Relaxed structures: WSe2 on MoS2

In the stack, the two sheets are strained by up to about 3% to share a cell.

The stack (Mo13S26Se24W12), relaxed in r2SCAN+rVV10:
75
Lattice="11.4458 0 0 -5.7229 9.9124 0 0 0 23.9242" pbc="T T F"
S 6.603 0.254 7
S 3.522 1.017 7
S 0.44 1.779 6.999
S 8.804 2.541 7
S 5.723 3.304 7
S 2.642 4.067 7
S -0.439 4.83 7
S 7.924 5.591 7
S 4.843 6.354 7
S 1.761 7.117 7
S -1.32 7.879 6.999
S -4.402 8.643 6.999
S 3.963 9.404 6.999
Mo 0 0 8.554
Mo 8.364 0.762 8.556
Mo 5.283 1.525 8.557
Mo 2.2 2.288 8.556
Mo -0.881 3.05 8.556
Mo 7.484 3.812 8.557
Mo 4.403 4.574 8.556
Mo 1.321 5.337 8.556
Mo -1.76 6.101 8.556
Mo 6.604 6.862 8.555
Mo 3.522 7.624 8.555
Mo 0.441 8.388 8.556
Mo -2.641 9.151 8.555
S 6.603 0.253 10.115
S 3.52 1.02 10.112
S 0.437 1.78 10.11
S 8.804 2.54 10.114
S 5.724 3.305 10.115
S 2.64 4.067 10.114
S -0.44 4.83 10.115
S 7.928 5.593 10.111
S 4.846 6.352 10.11
S 1.761 7.114 10.114
S -1.319 7.881 10.112
S -4.401 8.643 10.105
S 3.961 9.4 10.109
Se 4.127 0.168 13.589
Se 9.848 0.173 13.592
Se 1.267 1.822 13.591
Se 6.986 1.823 13.587
Se -1.597 3.474 13.588
Se 4.125 3.473 13.587
Se 1.264 5.127 13.587
Se 6.984 5.124 13.589
Se -1.599 6.775 13.589
Se 4.122 6.78 13.591
Se -4.46 8.429 13.595
Se 1.263 8.432 13.588
W 0.31 0.17 15.258
W 6.033 0.17 15.257
W 3.172 1.822 15.257
W 8.894 1.823 15.257
W 0.31 3.475 15.257
W 6.032 3.474 15.257
W -2.552 5.126 15.257
W 3.171 5.126 15.257
W 0.31 6.778 15.256
W 6.032 6.778 15.258
W -2.551 8.429 15.258
W 3.171 8.431 15.258
Se 4.125 0.17 16.925
Se 9.848 0.17 16.925
Se 1.264 1.822 16.925
Se 6.987 1.822 16.925
Se -1.598 3.474 16.925
Se 4.125 3.474 16.925
Se 1.264 5.126 16.925
Se 6.987 5.126 16.925
Se -1.598 6.778 16.925
Se 4.125 6.778 16.925
Se -4.459 8.43 16.925
Se 1.264 8.43 16.925
